Relaxed structures: MoSi2N4 on WSi2N4

In the stack, the two sheets are strained by up to about 3% to share a cell.

The stack (Mo7N56Si28W7), relaxed in r2SCAN+rVV10:
98
Lattice="7.6546 0 0 3.8273 6.6291 0 0 0 31.1413" pbc="T T F"
N 1.64 0.315 7
N 6.561 1.263 7
N 3.827 2.21 7
N 8.748 3.157 7
N 6.014 4.104 7
N 3.28 5.051 7
N 8.201 5.998 7
Si 3.281 0.631 7.493
Si 8.202 1.578 7.493
Si 5.468 2.526 7.493
Si 2.733 3.472 7.494
Si 7.655 4.419 7.494
Si 4.92 5.366 7.493
Si 9.842 6.314 7.493
N 3.28 0.631 9.228
N 8.201 1.578 9.228
N 5.468 2.525 9.228
N 2.734 3.472 9.228
N 7.655 4.419 9.228
N 4.921 5.366 9.228
N 9.842 6.313 9.228
W 0 0 10.485
W 4.921 0.947 10.485
W 2.187 1.894 10.485
W 7.108 2.841 10.485
W 4.374 3.788 10.485
W 9.295 4.735 10.485
W 6.561 5.682 10.485
N 3.28 0.631 11.742
N 8.202 1.578 11.742
N 5.468 2.525 11.742
N 2.734 3.473 11.742
N 7.654 4.419 11.742
N 4.921 5.366 11.743
N 9.842 6.314 11.742
Si 3.281 0.63 13.476
Si 8.203 1.578 13.476
Si 5.468 2.526 13.476
Si 2.733 3.473 13.476
Si 7.655 4.419 13.476
Si 4.92 5.366 13.478
Si 9.842 6.314 13.476
N 1.641 0.314 13.969
N 6.562 1.265 13.967
N 3.826 2.209 13.964
N 8.748 3.156 13.97
N 6.013 4.104 13.969
N 3.28 5.052 13.97
N 8.203 5.997 13.967
N 6.323 0.483 17.187
N 1.403 1.434 17.185
N 4.139 2.38 17.19
N 6.872 3.326 17.185
N 9.605 4.274 17.185
N 4.685 5.221 17.184
N 7.416 6.169 17.187
Si 4.684 0.801 17.681
Si 7.417 1.748 17.679
Si 2.497 2.696 17.68
Si 5.232 3.643 17.679
Si 7.965 4.59 17.68
Si 10.699 5.536 17.679
Si 5.777 6.485 17.679
N 4.684 0.801 19.416
N 7.418 1.748 19.415
N 2.497 2.695 19.415
N 5.231 3.643 19.415
N 7.965 4.589 19.415
N 10.699 5.536 19.415
N 5.777 6.484 19.415
Mo 0.31 0.17 20.662
Mo 3.044 1.117 20.662
Mo 5.778 2.064 20.662
Mo 8.511 3.011 20.662
Mo 3.591 3.958 20.662
Mo 6.324 4.905 20.662
Mo 9.058 5.852 20.662
N 4.684 0.801 21.91
N 7.418 1.748 21.91
N 2.497 2.695 21.91
N 5.231 3.642 21.91
N 7.965 4.589 21.91
N 10.699 5.536 21.91
N 5.778 6.483 21.91
Si 4.684 0.801 23.645
Si 7.418 1.748 23.645
Si 2.497 2.696 23.645
Si 5.231 3.642 23.645
Si 7.965 4.59 23.645
Si 10.699 5.536 23.645
Si 5.777 6.484 23.645
N 6.324 0.485 24.14
N 1.403 1.433 24.14
N 4.137 2.38 24.14
N 6.871 3.327 24.14
N 9.605 4.274 24.14
N 4.684 5.221 24.14
N 7.418 6.168 24.14
